Relaxed structures from a DFT study of NH2NH adsorbed on Ir(111) precovered with 7.8 F per nm²

They can include metastable forms and reference structures, such as a clean host or a free molecule. Learned potentials proposed many of the starting structures, and made any amorphous part.

A slab (F8H3Ir96N2), relaxed in rev-vdW-DF2 with the first 64 atoms held:
109
Lattice="10.9144 0 0 -5.4572 9.4522 0 0 0 27.5" pbc="T T F"
Ir 1.364 0.788 6
Ir 4.093 0.788 6
Ir 6.822 0.788 6
Ir 9.55 0.788 6
Ir 0 3.151 6
Ir 2.729 3.151 6
Ir 5.457 3.151 6
Ir 8.186 3.151 6
Ir -1.364 5.514 6
Ir 1.364 5.514 6
Ir 4.093 5.514 6
Ir 6.822 5.514 6
Ir -2.729 7.877 6
Ir 0 7.877 6
Ir 2.729 7.877 6
Ir 5.457 7.877 6
Ir 0 0 8.228
Ir 2.729 0 8.228
Ir 5.457 0 8.228
Ir 8.186 0 8.228
Ir -1.364 2.363 8.228
Ir 1.364 2.363 8.228
Ir 4.093 2.363 8.228
Ir 6.822 2.363 8.228
Ir -2.729 4.726 8.228
Ir 0 4.726 8.228
Ir 2.729 4.726 8.228
Ir 5.457 4.726 8.228
Ir -4.093 7.089 8.228
Ir -1.364 7.089 8.228
Ir 1.364 7.089 8.228
Ir 4.093 7.089 8.228
Ir 0 1.575 10.456
Ir 2.729 1.575 10.456
Ir 5.457 1.575 10.456
Ir 8.186 1.575 10.456
Ir -1.364 3.938 10.456
Ir 1.364 3.938 10.456
Ir 4.093 3.938 10.456
Ir 6.822 3.938 10.456
Ir -2.729 6.301 10.456
Ir 0 6.301 10.456
Ir 2.729 6.301 10.456
Ir 5.457 6.301 10.456
Ir -4.093 8.665 10.456
Ir -1.364 8.665 10.456
Ir 1.364 8.665 10.456
Ir 4.093 8.665 10.456
Ir 1.364 0.788 12.684
Ir 4.093 0.788 12.684
Ir 6.822 0.788 12.684
Ir 9.55 0.788 12.684
Ir 0 3.151 12.684
Ir 2.729 3.151 12.684
Ir 5.457 3.151 12.684
Ir 8.186 3.151 12.684
Ir -1.364 5.514 12.684
Ir 1.364 5.514 12.684
Ir 4.093 5.514 12.684
Ir 6.822 5.514 12.684
Ir -2.729 7.877 12.684
Ir 0 7.877 12.684
Ir 2.729 7.877 12.684
Ir 5.457 7.877 12.684
Ir 1.356 2.368 14.85
Ir 2.725 0.004 14.901
Ir 6.838 2.349 14.906
Ir 4.088 2.364 14.901
Ir 9.542 2.361 14.933
Ir -2.712 4.717 14.89
Ir -0.002 4.734 14.933
Ir 5.439 4.717 14.897
Ir -4.094 7.109 14.897
Ir -1.344 7.082 14.906
Ir 4.071 7.102 14.942
Ir 0.024 9.438 14.901
Ir 2.727 4.733 14.952
Ir 1.372 7.08 14.971
Ir 2.741 9.45 14.971
Ir 5.451 9.45 14.952
Ir 5.454 1.581 17.044
Ir 6.81 3.962 17.048
Ir -2.754 6.3 17.048
Ir -1.371 8.665 17.044
Ir 2.782 1.545 17.083
Ir 0.043 1.598 17.088
Ir 8.17 1.599 17.12
Ir 1.366 3.89 17.088
Ir 4.131 3.925 17.122
Ir -1.406 3.962 17.095
Ir -0.029 6.303 17.12
Ir 2.743 6.274 17.12
Ir 5.5 6.277 17.051
Ir -4.062 8.639 17.122
Ir 1.337 8.681 17.114
Ir 4.124 8.665 17.12
N 0.914 2.623 18.695
F 8.141 1.632 19.042
F -0.071 6.312 19.042
F 2.757 6.251 19.034
F 1.261 8.724 19.029
F 4.15 8.665 19.034
N 2.12 1.927 19.059
F 4.081 3.784 19.106
F -1.37 3.942 19.051
F -3.965 8.752 19.106
H 1.907 1.024 19.537
H 2.796 2.563 19.536
H 0.319 2.967 19.473

A slab (F8H3Ir96N2), relaxed in rev-vdW-DF2 with the first 64 atoms held:
109
Lattice="10.9144 0 0 -5.4572 9.4522 0 0 0 27.5" pbc="T T F"
Ir 1.364 0.788 6
Ir 4.093 0.788 6
Ir 6.822 0.788 6
Ir 9.55 0.788 6
Ir 0 3.151 6
Ir 2.729 3.151 6
Ir 5.457 3.151 6
Ir 8.186 3.151 6
Ir -1.364 5.514 6
Ir 1.364 5.514 6
Ir 4.093 5.514 6
Ir 6.822 5.514 6
Ir -2.729 7.877 6
Ir 0 7.877 6
Ir 2.729 7.877 6
Ir 5.457 7.877 6
Ir 0 0 8.228
Ir 2.729 0 8.228
Ir 5.457 0 8.228
Ir 8.186 0 8.228
Ir -1.364 2.363 8.228
Ir 1.364 2.363 8.228
Ir 4.093 2.363 8.228
Ir 6.822 2.363 8.228
Ir -2.729 4.726 8.228
Ir 0 4.726 8.228
Ir 2.729 4.726 8.228
Ir 5.457 4.726 8.228
Ir -4.093 7.089 8.228
Ir -1.364 7.089 8.228
Ir 1.364 7.089 8.228
Ir 4.093 7.089 8.228
Ir 0 1.575 10.456
Ir 2.729 1.575 10.456
Ir 5.457 1.575 10.456
Ir 8.186 1.575 10.456
Ir -1.364 3.938 10.456
Ir 1.364 3.938 10.456
Ir 4.093 3.938 10.456
Ir 6.822 3.938 10.456
Ir -2.729 6.301 10.456
Ir 0 6.301 10.456
Ir 2.729 6.301 10.456
Ir 5.457 6.301 10.456
Ir -4.093 8.665 10.456
Ir -1.364 8.665 10.456
Ir 1.364 8.665 10.456
Ir 4.093 8.665 10.456
Ir 1.364 0.788 12.684
Ir 4.093 0.788 12.684
Ir 6.822 0.788 12.684
Ir 9.55 0.788 12.684
Ir 0 3.151 12.684
Ir 2.729 3.151 12.684
Ir 5.457 3.151 12.684
Ir 8.186 3.151 12.684
Ir -1.364 5.514 12.684
Ir 1.364 5.514 12.684
Ir 4.093 5.514 12.684
Ir 6.822 5.514 12.684
Ir -2.729 7.877 12.684
Ir 0 7.877 12.684
Ir 2.729 7.877 12.684
Ir 5.457 7.877 12.684
Ir 1.359 2.36 14.849
Ir 2.722 0.007 14.899
Ir 4.091 2.366 14.905
Ir 6.841 2.368 14.942
Ir 9.542 2.36 14.941
Ir -0.004 4.714 14.9
Ir 2.73 4.732 14.948
Ir 5.458 4.708 14.932
Ir 8.183 4.708 14.921
Ir -4.099 7.108 14.896
Ir -1.359 7.087 14.867
Ir 1.387 7.091 14.931
Ir 4.078 7.097 14.941
Ir 0.028 9.448 14.897
Ir 8.199 0.004 14.972
Ir 5.453 9.451 14.954
Ir 5.445 1.553 17.046
Ir -2.711 6.324 17.046
Ir -0.035 6.311 17.046
Ir 5.493 6.303 17.049
Ir -1.355 8.636 17.046
Ir 2.785 1.538 17.08
Ir 0.05 1.597 17.09
Ir 8.189 1.579 17.124
Ir 1.355 3.911 17.095
Ir 4.104 3.925 17.111
Ir -1.367 3.982 17.101
Ir 6.82 3.959 17.117
Ir 2.714 6.278 17.114
Ir -4.055 8.639 17.124
Ir 1.33 8.659 17.117
Ir 4.127 8.66 17.124
N 0.922 2.618 18.694
F 8.21 1.591 19.037
F 6.807 4.006 19.041
F 2.684 6.245 19.038
F 4.156 8.647 19.038
F 1.234 8.667 19.043
N 2.129 1.924 19.055
F 4.037 3.805 19.083
F -1.277 4.022 19.062
F -3.961 8.753 19.107
H 1.917 1.022 19.535
H 2.805 2.562 19.528
H 0.323 2.956 19.471

A slab (F8H3Ir96N2), relaxed in rev-vdW-DF2 with the first 64 atoms held:
109
Lattice="10.9144 0 0 -5.4572 9.4522 0 0 0 27.5" pbc="T T F"
Ir 1.364 0.788 6
Ir 4.093 0.788 6
Ir 6.822 0.788 6
Ir 9.55 0.788 6
Ir 0 3.151 6
Ir 2.729 3.151 6
Ir 5.457 3.151 6
Ir 8.186 3.151 6
Ir -1.364 5.514 6
Ir 1.364 5.514 6
Ir 4.093 5.514 6
Ir 6.822 5.514 6
Ir -2.729 7.877 6
Ir 0 7.877 6
Ir 2.729 7.877 6
Ir 5.457 7.877 6
Ir 0 0 8.228
Ir 2.729 0 8.228
Ir 5.457 0 8.228
Ir 8.186 0 8.228
Ir -1.364 2.363 8.228
Ir 1.364 2.363 8.228
Ir 4.093 2.363 8.228
Ir 6.822 2.363 8.228
Ir -2.729 4.726 8.228
Ir 0 4.726 8.228
Ir 2.729 4.726 8.228
Ir 5.457 4.726 8.228
Ir -4.093 7.089 8.228
Ir -1.364 7.089 8.228
Ir 1.364 7.089 8.228
Ir 4.093 7.089 8.228
Ir 0 1.575 10.456
Ir 2.729 1.575 10.456
Ir 5.457 1.575 10.456
Ir 8.186 1.575 10.456
Ir -1.364 3.938 10.456
Ir 1.364 3.938 10.456
Ir 4.093 3.938 10.456
Ir 6.822 3.938 10.456
Ir -2.729 6.301 10.456
Ir 0 6.301 10.456
Ir 2.729 6.301 10.456
Ir 5.457 6.301 10.456
Ir -4.093 8.665 10.456
Ir -1.364 8.665 10.456
Ir 1.364 8.665 10.456
Ir 4.093 8.665 10.456
Ir 1.364 0.788 12.684
Ir 4.093 0.788 12.684
Ir 6.822 0.788 12.684
Ir 9.55 0.788 12.684
Ir 0 3.151 12.684
Ir 2.729 3.151 12.684
Ir 5.457 3.151 12.684
Ir 8.186 3.151 12.684
Ir -1.364 5.514 12.684
Ir 1.364 5.514 12.684
Ir 4.093 5.514 12.684
Ir 6.822 5.514 12.684
Ir -2.729 7.877 12.684
Ir 0 7.877 12.684
Ir 2.729 7.877 12.684
Ir 5.457 7.877 12.684
Ir 1.356 2.361 14.849
Ir 2.724 0.001 14.908
Ir 4.09 2.361 14.903
Ir 6.839 2.351 14.902
Ir 9.54 2.366 14.934
Ir -2.717 4.739 14.925
Ir -0.003 4.731 14.934
Ir 2.723 4.713 14.915
Ir 5.441 4.717 14.896
Ir -4.074 7.1 14.931
Ir -1.364 7.07 14.942
Ir 1.353 7.092 14.933
Ir 4.09 7.113 14.902
Ir 0.016 9.438 14.897
Ir 8.197 0 14.962
Ir 10.909 0.002 14.953
Ir 5.456 1.585 17.049
Ir 6.788 3.942 17.044
Ir 2.75 6.268 17.047
Ir 5.44 6.272 17.047
Ir -1.352 8.683 17.048
Ir 2.791 1.548 17.088
Ir 0.046 1.604 17.087
Ir 8.17 1.592 17.115
Ir -1.394 3.945 17.092
Ir 1.384 3.908 17.101
Ir 4.114 3.944 17.136
Ir -2.751 6.301 17.119
Ir 0.025 6.3 17.119
Ir 4.108 8.645 17.116
Ir -4.076 8.664 17.116
Ir 1.352 8.662 17.109
N 0.923 2.627 18.693
F 8.149 1.621 19.039
F -1.347 3.913 19.038
F -2.787 6.29 19.041
F 0.072 6.264 19.042
F 4.121 8.583 19.04
F 1.281 8.7 19.032
N 2.127 1.929 19.061
F 4.027 3.84 19.135
F -4.005 8.782 19.086
H 1.909 1.027 19.539
H 2.8 2.567 19.54
H 0.32 2.969 19.466
